Relaxed structures: In0.5625Ga0.4375As/Al0.125Ga0.875As0.1875Sb0.8125 on InP(001)

Each layer is strained to the substrate's lattice, and an alloy is one quasirandom cell.

A superlattice of the two layers (Al4As29Ga31In13Sb19), relaxed in r2SCAN:
96
Lattice="8.3226 0 0 0 8.3226 0 0 0 36.1919" pbc="T T T"
In 8.303 4.174 0.633
In 8.297 8.31 0.696
Ga 4.189 4.198 0.8
In 4.185 8.288 0.867
As 2.138 4.251 2.148
As 6.195 4.165 2.228
As 2.035 8.225 2.325
As 6.287 0.005 2.405
In 2.075 2.136 3.708
Ga 6.246 2.143 3.691
Ga 2.072 6.178 3.671
Ga 6.251 6.187 3.675
As 4.164 6.148 5.028
As 4.273 2.178 5.148
As 8.32 6.133 5.051
As 8.209 2.185 5.165
Ga 4.199 4.203 6.543
Ga 8.285 4.198 6.566
In 4.198 8.286 6.559
In 8.279 8.285 6.586
As 2.087 4.168 7.866
As 6.235 4.267 7.986
As 2.095 0.009 8.081
As 6.219 8.22 8.199
Ga 6.225 6.179 9.55
In 6.222 2.144 9.565
In 2.107 2.156 9.558
In 2.102 6.181 9.55
As 8.215 6.208 10.974
As 0.004 2.098 11.1
As 4.272 6.122 11.053
As 4.164 2.203 11.184
Ga 4.205 4.207 12.609
In 8.284 4.197 12.633
In 4.2 8.283 12.562
In 8.275 8.274 12.584
As 2.19 4.279 14.029
As 2.087 8.199 14.09
As 6.136 4.167 14.156
As 6.224 8.322 14.219
In 2.119 2.095 15.489
Ga 6.197 2.098 15.548
Ga 2.116 6.221 15.533
Ga 6.206 6.228 15.553
As 8.234 2.104 16.93
As 0.002 6.218 16.87
As 4.242 2.076 17.044
As 4.16 6.244 16.977
Al 8.303 8.31 18.222
Ga 8.304 4.175 18.287
Ga 4.179 4.175 18.382
Ga 4.18 8.305 18.391
Sb 2.039 4.163 19.892
Sb 6.284 4.182 19.935
Sb 2.024 8.318 19.878
Sb 6.299 8.295 19.923
Ga 1.977 2.076 21.463
Ga 6.348 2.075 21.476
Al 1.971 6.246 21.5
Ga 6.334 6.243 21.535
As 0.004 2.078 22.948
Sb 4.16 2.077 22.937
As 0.003 6.241 22.977
Sb 4.156 6.243 23.01
Ga 0.002 0.005 24.354
Ga 0.002 4.153 24.353
Ga 4.162 0.033 24.543
Ga 4.162 4.126 24.537
Sb 2.029 0.021 26.027
Sb 6.296 0.022 26.025
Sb 2.031 4.137 26.024
Sb 6.294 4.136 26.022
Ga 1.975 2.081 27.644
Ga 6.349 2.081 27.645
Ga 2.065 6.239 27.563
Ga 6.26 6.239 27.56
As 0.001 2.08 29.12
Sb 4.161 2.08 29.13
Sb 0 6.244 29.14
Sb 4.162 6.24 29.134
Al 0.004 0.121 30.607
Ga 0.002 4.057 30.585
Ga 4.16 0.006 30.721
Ga 4.16 4.154 30.722
Sb 2.028 4.142 32.233
Sb 6.293 4.128 32.227
Sb 2.051 0.022 32.26
Sb 6.273 0.035 32.252
Al 1.971 6.234 33.832
Ga 6.345 6.235 33.775
Ga 2.012 2.092 33.857
Ga 6.308 2.091 33.869
As 8.299 6.259 35.241
As 0.001 2.065 35.271
Sb 4.192 6.173 35.288
Sb 4.157 2.151 35.384
